Relaxed point defects in YNbSe2O8 (Cmce)

Each is one defect in a periodic cell, named by the atoms that it adds and removes. Nearby atoms may have rearranged, and its site needn't be the most stable one. Unless it was free, the lattice is the bulk crystal's, which may come from another functional.

As in place of one Se atom (AsNb16O128Se31Y16, charge +1), loosely relaxed in r2SCAN:
192
Lattice="7.5825 -7.9638 0 -7.5825 -7.9638 0 0 0 -21.5733" pbc="T T T"
O -1.34 -9.899 -20.399
O 1.341 -9.9 -20.401
O -5.145 -5.928 -20.399
O -2.463 -5.921 -20.402
O 2.464 -5.92 -20.4
O 5.147 -5.927 -20.391
O -1.339 -1.938 -20.422
O 1.334 -1.939 -20.43
O -3.782 -11.331 -20.337
O 3.779 -11.334 -20.333
O 0.004 -7.345 -20.324
O -0.002 -15.368 -20.231
O 0 -12.028 -20.195
O -3.8 -8.051 -20.166
O 3.803 -8.05 -20.16
O -0.001 -4.064 -20.174
Se 0.001 -10.451 -19.479
Se -3.8 -6.464 -19.475
Se 3.801 -6.462 -19.47
Se 0 -2.472 -19.488
Se -3.75 -10.684 -18.761
Se 3.742 -10.693 -18.754
Se 0.013 -6.696 -18.752
Se 0.025 -14.601 -18.706
O -2.459 -11.671 -18.16
O 2.445 -11.677 -18.16
O -2.444 -3.553 -18.165
O 2.43 -3.536 -18.174
O -1.312 -7.62 -18.132
O 1.338 -7.627 -18.139
O -6.259 -7.521 -18.006
O 6.343 -7.521 -17.945
O -0.005 -11.856 -16.699
O -3.799 -7.921 -16.678
O -0.007 -3.869 -16.739
O 3.836 -7.893 -16.65
Nb -1.897 -11.871 -16.167
Nb 1.914 -11.875 -16.158
O -1.706 -9.688 -16.162
O 1.729 -9.685 -16.176
Nb 1.862 -7.873 -16.151
O -2.085 -5.718 -16.196
O 2.079 -5.703 -16.218
Nb -1.881 -3.902 -16.195
Nb 1.905 -3.886 -16.193
Nb -5.551 -7.86 -16.093
Nb -1.809 -7.875 -16.138
O 1.559 -1.656 -16.054
O -2.053 -13.692 -15.968
O 2.023 -13.708 -15.993
Nb 5.605 -7.857 -16.049
O -1.578 -1.668 -16.034
O -3.802 -11.468 -15.768
O 3.79 -11.493 -15.762
O 0.016 -7.521 -15.657
O -0.023 -15.212 -14.752
O -1.339 -11.593 -14.204
O 1.326 -11.587 -14.21
O -4.95 -7.849 -14.153
O -2.381 -7.633 -14.178
O 2.386 -7.613 -14.183
O -1.329 -3.76 -14.211
O 1.322 -3.757 -14.215
O 4.95 -7.868 -14.126
Se -0.008 -10.673 -13.612
Se -3.75 -6.764 -13.551
Se -0.002 -2.821 -13.608
Se 3.761 -6.763 -13.543
As -0.009 -14.78 -13.068
Se -3.799 -10.502 -12.898
Se 3.795 -10.5 -12.9
Se -0.001 -6.514 -12.827
O -1.384 -14.036 -12.361
O 1.369 -14.03 -12.375
O -3.789 -4.137 -12.229
O 3.783 -4.138 -12.224
O -0.002 -0.317 -12.151
O -0.002 -8.111 -12.149
O -0.005 -11.348 -12.048
O -5.138 -9.984 -11.96
O -2.466 -9.964 -11.959
O 2.459 -9.964 -11.964
O 5.13 -9.985 -11.956
O -3.743 -7.397 -11.98
O 3.733 -7.393 -11.971
O -0.002 -3.466 -12.032
O -1.343 -5.989 -11.894
O 1.336 -5.988 -11.891
Y -1.853 -12.024 -10.884
Y 1.847 -12.025 -10.892
Y -5.681 -8.035 -10.83
Y 5.674 -8.033 -10.829
Y -1.877 -4.027 -10.751
Y -1.918 -8.024 -10.711
Y 1.912 -8.025 -10.71
Y 1.872 -4.027 -10.749
O -5.162 -6.051 -9.754
O 5.156 -6.051 -9.746
O -0.002 -12.651 -9.626
O -1.335 -10.078 -9.637
O 1.327 -10.079 -9.641
O -3.822 -8.629 -9.556
O 3.816 -8.631 -9.555
O -2.489 -6.046 -9.581
O 2.482 -6.047 -9.577
O -0.003 -4.66 -9.553
O -1.335 -2.063 -9.607
O 1.328 -2.062 -9.609
O -0.004 -15.856 -9.387
O -3.742 -11.89 -9.412
O 3.735 -11.889 -9.416
O -0.004 -7.952 -9.316
Se -0.002 -9.57 -8.677
Se -3.877 -5.513 -8.727
Se 3.869 -5.514 -8.722
Se -0.004 -1.507 -8.671
Se -0.001 -13.205 -7.996
Se -3.828 -9.2 -7.946
Se 3.822 -9.203 -7.945
Se -0.001 -5.19 -7.926
O -1.331 -12.259 -7.441
O 1.33 -12.259 -7.442
O -2.476 -8.272 -7.411
O 2.47 -8.276 -7.412
O -5.137 -8.223 -7.393
O 5.13 -8.225 -7.392
O -1.328 -4.223 -7.407
O 1.326 -4.222 -7.408
O -0.003 -8.2 -5.912
O -3.791 -4.205 -5.929
O 3.791 -4.204 -5.929
O -0.003 -0.217 -5.881
O -1.892 -6.173 -5.45
O 1.889 -6.173 -5.453
Nb -1.892 -11.982 -5.429
Nb 1.898 -11.982 -5.432
O -1.889 -10.161 -5.418
O 1.887 -10.161 -5.418
Nb -5.69 -7.993 -5.391
Nb -1.902 -7.997 -5.423
Nb 1.891 -7.997 -5.426
Nb 5.678 -7.993 -5.388
O -5.675 -6.171 -5.388
O 5.67 -6.171 -5.386
Nb -1.895 -4.012 -5.41
Nb 1.902 -4.011 -5.412
O -1.904 -2.187 -5.389
O 1.902 -2.187 -5.389
O 0 -12.18 -4.936
O -3.788 -8.184 -4.895
O 3.783 -8.185 -4.895
O 0 -4.207 -4.914
O -2.459 -12.189 -3.418
O 2.459 -12.19 -3.42
O -6.252 -8.218 -3.387
O -1.335 -8.212 -3.415
O 1.332 -8.211 -3.416
O 6.247 -8.22 -3.386
O -2.458 -4.266 -3.414
O 2.458 -4.268 -3.414
Se -0.001 -9.149 -2.859
Se -3.805 -5.182 -2.855
Se 3.805 -5.182 -2.855
Se -0.001 -1.198 -2.838
Se -0.001 -13.419 -2.125
Se -3.788 -9.427 -2.121
Se 3.791 -9.427 -2.12
Se 0 -5.452 -2.114
O -0.001 -11.826 -1.439
O -3.793 -7.842 -1.413
O 3.795 -7.842 -1.411
O -0.001 -3.861 -1.424
O -1.328 -13.954 -1.17
O 1.327 -13.955 -1.173
O -5.121 -9.971 -1.184
O -2.455 -9.966 -1.177
O 2.456 -9.966 -1.179
O 5.121 -9.972 -1.18
O 0.001 -8.557 -1.248
O -1.331 -5.987 -1.166
O 1.332 -5.987 -1.166
O -3.796 -4.584 -1.248
O 3.796 -4.585 -1.248
O -0.001 -0.606 -1.228
Y -1.923 -11.926 -0.032
Y 1.922 -11.926 -0.034
Y -5.722 -7.95 -0.02
Y -1.866 -7.946 -0.023
Y 1.869 -7.947 -0.025
Y 5.722 -7.949 -0.016
Y -1.928 -3.961 -0.021
Y 1.927 -3.961 -0.024

As in place of one Se atom (AsNb16O128Se31Y16, charge -1), loosely relaxed in r2SCAN:
192
Lattice="7.5825 -7.9638 0 -7.5825 -7.9638 0 0 0 -21.5733" pbc="T T T"
Y -1.927 -3.974 -21.569
Y 1.927 -3.974 -21.57
O 0 -15.291 -20.36
O -1.33 -9.921 -20.406
O 1.334 -9.92 -20.402
O -5.12 -5.936 -20.411
O -2.458 -5.939 -20.404
O 2.454 -5.938 -20.402
O 5.117 -5.937 -20.414
O -1.33 -1.955 -20.404
O 1.334 -1.954 -20.399
O -3.79 -11.326 -20.342
O 3.786 -11.325 -20.342
O 0 -7.342 -20.348
O 0.001 -12.05 -20.17
O -3.792 -8.067 -20.171
O 3.787 -8.067 -20.171
O 0.002 -4.084 -20.165
Se 0.001 -10.465 -19.465
Se -3.793 -6.482 -19.466
Se 3.789 -6.482 -19.467
Se 0.001 -2.499 -19.462
Se -0.008 -14.719 -18.746
Se -3.778 -10.747 -18.73
Se 3.798 -10.747 -18.731
Se -0.008 -6.76 -18.737
O -2.442 -11.694 -18.193
O 2.464 -11.682 -18.168
O -6.243 -7.686 -18.209
O -1.345 -7.705 -18.203
O 1.328 -7.696 -18.186
O 6.225 -7.694 -18.225
O -2.449 -3.732 -18.202
O 2.472 -3.721 -18.176
O 3.762 -7.866 -16.751
O 0.021 -11.873 -16.726
O -3.807 -7.869 -16.75
O 0.022 -3.891 -16.738
O -2.015 -13.767 -16.166
Nb -1.799 -11.951 -16.213
O -5.805 -9.786 -16.185
O -1.813 -9.783 -16.195
O 1.775 -9.781 -16.158
O 5.762 -9.783 -16.226
Nb -5.749 -7.959 -16.182
Nb -1.96 -7.961 -16.213
Nb 1.832 -7.954 -16.164
Nb 5.617 -7.963 -16.231
O -1.993 -5.795 -16.195
O 1.998 -5.794 -16.16
Nb -1.796 -3.979 -16.224
O 2.024 -13.769 -16.132
Nb 1.999 -11.94 -16.135
Nb 1.996 -3.967 -16.144
O -0.023 -15.647 -15.803
O -3.772 -11.654 -15.704
O 3.815 -11.652 -15.705
O -0.022 -7.672 -15.731
O -1.316 -11.686 -14.217
O 1.344 -11.695 -14.19
O -5.11 -7.809 -14.211
O 5.085 -7.799 -14.23
O -2.477 -7.709 -14.221
O 2.453 -7.715 -14.202
O -1.307 -3.723 -14.22
O 1.335 -3.728 -14.191
Se 0.011 -10.747 -13.637
Se -3.833 -6.803 -13.637
Se 3.811 -6.799 -13.638
Se 0.01 -2.779 -13.616
As -0.002 -14.447 -12.943
Se -3.81 -10.473 -12.89
Se 3.813 -10.473 -12.891
Se -0.001 -6.491 -12.878
O -0.002 -8.087 -12.202
O -3.758 -4.106 -12.215
O 3.762 -4.107 -12.215
O -0.002 -0.146 -12.121
O -0.001 -11.326 -12.036
O -2.462 -9.951 -11.964
O 2.467 -9.951 -11.959
O -3.788 -7.397 -12.041
O 3.787 -7.394 -12.042
O -0.003 -3.409 -12.032
O -1.373 -13.905 -11.925
O 1.372 -13.907 -11.923
O -5.136 -9.94 -11.941
O 5.141 -9.937 -11.948
O -1.335 -5.96 -11.938
O 1.332 -5.96 -11.935
Y -1.866 -12.02 -10.836
Y 1.866 -12.021 -10.837
Y -1.939 -7.988 -10.785
Y 1.937 -7.988 -10.784
Y -5.726 -7.925 -10.831
Y 5.724 -7.923 -10.832
Y -1.87 -3.979 -10.771
Y 1.869 -3.98 -10.772
O -1.338 -9.997 -9.632
O 1.335 -9.998 -9.633
O -2.465 -6.015 -9.607
O 2.465 -6.015 -9.607
O -1.335 -2.031 -9.592
O 1.33 -2.032 -9.594
O -0.001 -12.538 -9.525
O -3.808 -8.568 -9.545
O 3.808 -8.567 -9.545
O -5.139 -6.013 -9.548
O 5.139 -6.012 -9.547
O -0.001 -4.603 -9.537
O -3.788 -11.845 -9.389
O 3.788 -11.845 -9.389
O -0.001 -7.865 -9.386
O -0.002 -15.821 -9.31
Se -0.001 -9.462 -8.7
Se -3.788 -5.457 -8.661
Se 3.789 -5.456 -8.661
Se -0.002 -1.49 -8.653
Se -3.814 -9.175 -7.959
Se 3.804 -9.174 -7.959
Se 0.003 -13.144 -7.937
Se 0.003 -5.187 -7.937
O -1.325 -12.204 -7.351
O 1.332 -12.2 -7.36
O -2.471 -8.254 -7.372
O -5.129 -8.226 -7.366
O 2.46 -8.249 -7.381
O 5.119 -8.229 -7.356
O -1.329 -4.246 -7.371
O 1.337 -4.244 -7.379
O -0.011 -8.052 -5.907
O -3.782 -4.058 -5.892
O 3.802 -4.057 -5.891
O -0.012 -0.077 -5.884
Nb -1.847 -11.943 -5.365
Nb 1.921 -11.94 -5.394
Nb -5.724 -7.957 -5.402
Nb -1.955 -7.966 -5.382
Nb 1.858 -7.962 -5.418
Nb 5.626 -7.962 -5.366
O -2.013 -6.141 -5.358
O 2.005 -6.141 -5.372
Nb -1.851 -3.981 -5.372
Nb 1.924 -3.979 -5.399
O -1.772 -10.119 -5.315
O 1.786 -10.12 -5.331
O -5.575 -6.137 -5.338
O 5.566 -6.136 -5.322
O -1.774 -2.157 -5.331
O 1.786 -2.159 -5.345
O 0.01 -12.233 -4.88
O -3.801 -8.249 -4.89
O 3.778 -8.249 -4.889
O 0.01 -4.274 -4.899
O -2.464 -12.155 -3.373
O 2.474 -12.157 -3.383
O -6.26 -8.183 -3.386
O -1.332 -8.159 -3.387
O 1.32 -8.164 -3.398
O 6.247 -8.179 -3.375
O -2.453 -4.208 -3.381
O 2.464 -4.211 -3.39
Se -0.005 -9.122 -2.857
Se -3.788 -5.158 -2.844
Se 3.796 -5.158 -2.843
Se -0.005 -1.175 -2.845
Se 0.001 -13.416 -2.111
Se -3.793 -9.435 -2.11
Se 3.789 -9.435 -2.109
Se 0 -5.451 -2.107
O 0 -11.828 -1.414
O -3.793 -7.846 -1.414
O 3.789 -7.846 -1.413
O 0 -3.862 -1.409
O -1.334 -13.956 -1.172
O 1.336 -13.956 -1.174
O -5.125 -9.975 -1.168
O -2.459 -9.973 -1.169
O 2.455 -9.973 -1.17
O 5.12 -9.976 -1.166
O 0 -8.571 -1.236
O -1.332 -5.991 -1.165
O 1.334 -5.991 -1.168
O -3.788 -4.594 -1.228
O 3.787 -4.594 -1.228
O 0 -0.617 -1.228
Y -1.927 -11.938 -0.004
Y 1.927 -11.938 -0.004
Y -5.719 -7.955 -0.001
Y -1.863 -7.956 -0.001
Y 1.861 -7.955 -0.001
Y 5.717 -7.956 -0.001

As in place of one Se atom (AsNb16O128Se31Y16, atomic moments summing to 0.8 μB), loosely relaxed in r2SCAN:
192
Lattice="7.5825 -7.9638 0 -7.5825 -7.9638 0 0 0 -21.5733" pbc="T T T"
O -1.333 -9.916 -20.403
O 1.334 -9.915 -20.402
O -5.135 -5.937 -20.391
O -2.466 -5.935 -20.403
O 2.459 -5.935 -20.398
O 5.126 -5.937 -20.397
O -1.334 -1.951 -20.403
O 1.334 -1.951 -20.401
O -0.002 -15.33 -20.307
O -3.791 -11.328 -20.337
O 3.785 -11.329 -20.337
O 0 -7.351 -20.328
O 0.001 -12.045 -20.174
O -3.799 -8.065 -20.162
O 3.791 -8.066 -20.164
O 0 -4.08 -20.169
Se 0.001 -10.461 -19.467
Se -3.796 -6.48 -19.461
Se 3.791 -6.481 -19.461
Se 0 -2.496 -19.464
Se -0.014 -14.696 -18.72
Se -3.777 -10.74 -18.733
Se 3.793 -10.736 -18.734
Se -0.009 -6.757 -18.726
O -2.449 -11.696 -18.187
O 2.464 -11.675 -18.162
O -1.347 -7.697 -18.172
O -2.447 -3.704 -18.189
O 2.462 -3.696 -18.169
O -6.287 -7.662 -18.098
O 1.32 -7.694 -18.15
O 6.25 -7.664 -18.124
O 0.02 -11.856 -16.723
O 3.785 -7.883 -16.655
O 0.023 -3.906 -16.735
O -3.837 -7.87 -16.647
Nb -1.804 -11.937 -16.216
O -1.804 -9.772 -16.186
O 5.839 -9.764 -16.172
Nb -1.965 -7.953 -16.195
Nb 5.619 -7.949 -16.159
O -1.999 -5.791 -16.188
O 2.017 -5.796 -16.151
Nb -1.801 -3.974 -16.224
O -1.987 -13.757 -16.129
O 2.002 -13.755 -16.095
Nb 1.996 -11.926 -16.14
O 1.762 -9.774 -16.135
Nb -5.774 -7.946 -16.1
Nb 1.804 -7.948 -16.132
Nb 1.991 -3.968 -16.15
O 1.715 -1.804 -16.145
O -3.775 -11.631 -15.711
O 3.816 -11.631 -15.709
O -0.027 -7.667 -15.676
O -0.02 -15.595 -15.465
O -1.314 -11.687 -14.21
O 1.336 -11.703 -14.181
O 5.066 -7.774 -14.164
O -2.45 -7.713 -14.187
O 2.421 -7.72 -14.163
O -1.309 -3.757 -14.213
O 1.338 -3.76 -14.187
O -5.093 -7.789 -14.147
Se 0.01 -10.746 -13.632
Se -3.792 -6.791 -13.61
Se 3.767 -6.789 -13.606
Se 0.01 -2.807 -13.63
As -0.007 -14.526 -12.9
Se -3.795 -10.48 -12.898
Se 3.795 -10.479 -12.899
Se -0.002 -6.5 -12.876
O -0.004 -8.09 -12.182
O -3.78 -4.109 -12.215
O 3.78 -4.109 -12.212
O -0.005 -0.196 -12.178
O -1.393 -13.924 -12.035
O 1.383 -13.926 -12.038
O -0.004 -11.337 -12.032
O -5.129 -9.948 -11.956
O -2.46 -9.946 -11.959
O 2.459 -9.948 -11.957
O 5.129 -9.947 -11.961
O -3.768 -7.377 -12.01
O 3.763 -7.377 -12.007
O -0.002 -3.405 -12.031
O -1.338 -5.963 -11.94
O 1.33 -5.963 -11.933
Y -1.867 -11.98 -10.825
Y 1.863 -11.981 -10.828
Y -5.672 -7.979 -10.823
Y -1.926 -7.989 -10.766
Y 1.92 -7.989 -10.765
Y 5.665 -7.977 -10.822
Y -1.868 -3.995 -10.782
Y 1.865 -3.996 -10.781
O -0.002 -12.589 -9.573
O -1.338 -10.013 -9.618
O 1.328 -10.013 -9.623
O -3.804 -8.587 -9.553
O 3.801 -8.588 -9.552
O -5.135 -6.019 -9.643
O -2.462 -6.017 -9.603
O 2.462 -6.016 -9.605
O 5.135 -6.019 -9.636
O -1.337 -2.031 -9.615
O 1.328 -2.03 -9.618
O -0.004 -4.61 -9.55
O -0.004 -15.824 -9.389
O -3.781 -11.852 -9.393
O 3.779 -11.852 -9.396
O -0.004 -7.884 -9.361
Se -0.004 -9.48 -8.677
Se -3.811 -5.471 -8.692
Se 3.808 -5.471 -8.689
Se -0.004 -1.479 -8.683
Se 0.008 -13.163 -7.961
Se -3.819 -9.174 -7.951
Se 3.791 -9.173 -7.949
Se 0.006 -5.183 -7.941
O -1.323 -12.223 -7.392
O 1.342 -12.215 -7.414
O -5.144 -8.218 -7.398
O -2.479 -8.246 -7.382
O 2.45 -8.233 -7.406
O 5.115 -8.229 -7.374
O -1.326 -4.241 -7.382
O 1.341 -4.232 -7.404
O -0.025 -8.037 -5.936
O -3.769 -4.052 -5.932
O 3.813 -4.051 -5.933
O -0.026 -0.066 -5.922
Nb -1.806 -11.948 -5.374
Nb 1.969 -11.939 -5.441
O 1.785 -10.122 -5.389
Nb -5.777 -7.954 -5.433
Nb -2.002 -7.967 -5.369
Nb 1.805 -7.956 -5.444
Nb 5.58 -7.964 -5.357
O -5.573 -6.138 -5.378
O -2.028 -6.139 -5.357
O 2.003 -6.139 -5.396
Nb -1.808 -3.982 -5.367
Nb 1.971 -3.973 -5.434
O 1.789 -2.155 -5.38
O -1.758 -10.121 -5.347
O 5.548 -6.136 -5.339
O -1.763 -2.154 -5.336
O 0.021 -12.245 -4.925
O -3.816 -8.258 -4.907
O 3.764 -8.258 -4.907
O 0.021 -4.278 -4.919
O 2.477 -12.155 -3.419
O -2.452 -12.149 -3.394
O -6.274 -8.178 -3.411
O -1.342 -8.169 -3.394
O 1.308 -8.176 -3.422
O 6.239 -8.169 -3.383
O -2.453 -4.197 -3.392
O 2.479 -4.203 -3.418
Se -0.014 -9.127 -2.858
Se -3.787 -5.149 -2.857
Se 3.806 -5.149 -2.857
Se -0.015 -1.166 -2.85
Se 0 -13.414 -2.11
Se -3.794 -9.43 -2.108
Se 3.788 -9.43 -2.109
Se 0 -5.45 -2.107
O 0.001 -11.823 -1.419
O -3.796 -7.841 -1.41
O 3.788 -7.841 -1.412
O 0.001 -3.859 -1.415
O -1.331 -13.951 -1.164
O 1.333 -13.952 -1.169
O -5.129 -9.97 -1.172
O -2.461 -9.967 -1.166
O 2.452 -9.968 -1.173
O 5.12 -9.969 -1.166
O -0.001 -8.557 -1.244
O -1.332 -5.986 -1.162
O 1.334 -5.987 -1.167
O -3.795 -4.581 -1.243
O 3.791 -4.581 -1.243
O -0.001 -0.599 -1.235
Y -1.927 -11.933 -0.005
Y 1.925 -11.933 -0.006
Y -5.722 -7.953 -0.001
Y -1.867 -7.952 -0.002
Y 1.863 -7.952 -0.004
Y 5.716 -7.953 -0.002
Y -1.929 -3.969 -0.002
Y 1.926 -3.97 -0.002

Rh in place of one Se atom (Nb16O128RhSe31Y16, charge -1), loosely relaxed in r2SCAN:
192
Lattice="7.5825 -7.9638 0 -7.5825 -7.9638 0 0 0 -21.5733" pbc="T T T"
Y -1.95 -11.965 -21.505
Y 1.924 -11.989 -21.53
Y -1.876 -7.996 -21.523
Y 1.88 -7.998 -21.524
Y 5.775 -8 -21.46
Y -5.81 -7.94 -21.452
Y -1.919 -4.018 -21.532
Y 1.909 -3.973 -21.528
O -0.022 -15.283 -20.489
O -3.802 -11.278 -20.35
O -1.256 -10.008 -20.435
O -5.062 -5.934 -20.444
O 2.602 -5.938 -20.437
O -1.313 -2.03 -20.424
O 3.803 -11.361 -20.302
O 1.345 -10.041 -20.296
O 0.022 -7.37 -20.317
O -2.417 -5.978 -20.327
O 1.353 -1.978 -20.257
O -3.8 -8.08 -20.082
O 3.797 -8.079 -20.094
O 0.02 -4.117 -20.109
O -0.019 -12.201 -19.966
O 5.26 -5.951 -20.018
Se -0.015 -10.538 -19.372
Se -3.8 -6.476 -19.424
Se -0.032 -2.523 -19.396
Se 3.74 -6.54 -19.309
Rh -0.581 -14.395 -18.811
Se 3.785 -10.798 -18.686
Se -3.89 -10.707 -18.736
Se -0.041 -6.818 -18.693
O -2.413 -11.458 -18.232
O 6.152 -8.063 -18.215
O -1.278 -7.89 -18.176
O 1.385 -7.65 -18.182
O 2.572 -3.935 -18.193
O -2.407 -3.718 -18.161
O 2.549 -11.848 -18.115
O -6.466 -7.23 -18.03
O -1.502 -13.703 -16.97
O -3.755 -7.712 -16.674
O 0.032 -3.695 -16.678
O 0.116 -11.611 -16.632
O 3.809 -7.556 -16.606
O -5.566 -9.757 -16.549
Nb -5.846 -7.883 -16.392
Nb -1.883 -11.963 -16.294
O 2.153 -9.772 -16.29
Nb 5.699 -8.007 -16.337
O -1.733 -5.847 -16.298
Nb -1.959 -8.007 -16.172
Nb 1.91 -7.961 -16.16
Nb -1.905 -4.028 -16.164
Nb 1.857 -3.92 -16.223
Nb 1.906 -11.934 -16.124
O -1.941 -9.862 -16.113
O 5.553 -9.808 -16.133
O 1.782 -5.745 -16.114
O 1.9 -13.747 -15.898
O -3.669 -12.027 -15.71
O 0.041 -7.911 -15.687
O -0.02 -15.872 -15.576
O -3.706 -3.912 -15.589
O -1.238 -11.926 -14.278
O 5.193 -7.374 -14.274
O -5.105 -7.909 -14.234
O 2.499 -7.761 -14.181
O -2.435 -7.663 -14.2
O -1.226 -3.799 -14.207
O 1.427 -3.519 -14.218
O 1.406 -11.504 -14.147
Se -0.09 -10.779 -13.686
Se -3.904 -6.84 -13.711
Se 3.758 -6.687 -13.659
Se -0.002 -2.727 -13.645
Se -0.033 -14.445 -12.936
Se -3.822 -10.468 -12.928
Se 3.781 -10.434 -12.937
Se -0.007 -6.468 -12.941
O -3.787 -4.064 -12.252
O 0 -8.058 -12.25
O 3.783 -4.083 -12.203
O -0.016 -0.097 -12.212
O -0.037 -11.323 -12.063
O -3.816 -7.358 -12.063
O 3.819 -7.332 -12.057
O 1.337 -13.898 -12.04
O -2.449 -9.925 -12.045
O 5.149 -9.906 -12.034
O -1.316 -5.925 -11.97
O 1.338 -5.924 -12.014
O 0.027 -3.343 -12.047
O -1.309 -13.887 -11.925
O -5.109 -9.918 -11.935
O 2.487 -9.902 -11.94
Y 1.852 -11.93 -10.858
Y -1.948 -7.944 -10.863
Y -1.879 -11.931 -10.801
Y -5.667 -7.942 -10.825
Y 1.928 -7.94 -10.843
Y 5.647 -7.94 -10.816
Y -1.87 -3.963 -10.839
Y 1.859 -3.966 -10.797
O -1.355 -9.953 -9.675
O 1.317 -9.958 -9.657
O -5.142 -5.972 -9.674
O -2.47 -5.976 -9.657
O 2.454 -5.985 -9.656
O -1.34 -2.003 -9.666
O 0.001 -12.508 -9.558
O -3.793 -8.527 -9.563
O 3.78 -8.541 -9.565
O 5.124 -5.98 -9.608
O -0.012 -4.56 -9.554
O 1.332 -1.998 -9.622
O -0.012 -15.801 -9.392
O -3.802 -11.821 -9.381
O 3.778 -11.811 -9.425
O -0.016 -7.826 -9.428
Se -0.022 -9.411 -8.732
Se -3.811 -5.435 -8.729
Se 3.773 -5.449 -8.692
Se -0.02 -1.464 -8.705
Se -0.013 -13.109 -7.956
Se -3.811 -9.128 -7.961
Se 3.753 -9.147 -7.965
Se -0.022 -5.16 -7.951
O 1.34 -12.205 -7.385
O -1.312 -12.131 -7.385
O -5.116 -8.157 -7.397
O -2.466 -8.221 -7.375
O 2.455 -8.169 -7.398
O 5.106 -8.246 -7.386
O -1.323 -4.19 -7.377
O 1.33 -4.247 -7.386
O -0.007 -8.248 -5.893
O -3.777 -4.263 -5.869
O 3.802 -4.263 -5.873
O -0.006 -0.271 -5.916
O 2.012 -10.139 -5.452
O 5.79 -6.157 -5.455
O 2.006 -2.179 -5.462
Nb -1.921 -11.968 -5.388
Nb 1.881 -11.963 -5.382
O -1.953 -10.14 -5.368
Nb -5.783 -7.986 -5.421
Nb -1.979 -7.981 -5.356
Nb 1.801 -7.992 -5.416
Nb 5.603 -7.978 -5.372
O -5.75 -6.156 -5.379
O -1.785 -6.162 -5.425
O 1.827 -6.163 -5.389
Nb -1.92 -4.007 -5.377
Nb 1.879 -4.002 -5.381
O -1.944 -2.179 -5.365
O 0.013 -12.068 -4.869
O -3.797 -8.086 -4.863
O 3.786 -8.082 -4.867
O 0.016 -4.11 -4.861
O -2.447 -12.252 -3.386
O 2.474 -12.167 -3.39
O -6.254 -8.293 -3.425
O 1.332 -8.282 -3.4
O -1.326 -8.213 -3.382
O 6.254 -8.199 -3.414
O -2.447 -4.302 -3.383
O 2.472 -4.239 -3.387
Se -0.02 -9.179 -2.811
Se -3.818 -5.191 -2.818
Se 3.784 -5.192 -2.804
Se -0.032 -1.219 -2.84
Se 0.004 -5.498 -2.059
Se -0.062 -13.412 -2.042
Se 3.789 -9.455 -2.047
Se -3.832 -9.436 -2.036
O 3.784 -7.873 -1.352
O -0.003 -3.905 -1.377
O -0.035 -11.832 -1.305
O -3.801 -7.854 -1.348
O -0.012 -0.615 -1.256
O 1.322 -13.956 -1.198
O 5.135 -10.013 -1.152
O 0.006 -8.57 -1.214
O -3.793 -4.594 -1.218
O 3.788 -4.575 -1.208
O -1.398 -13.957 -1.103
O -5.161 -9.986 -1.103
O -2.476 -9.993 -1.124
O 2.461 -10.004 -1.088
O -1.331 -6.035 -1.12
O 1.345 -6.023 -1.12
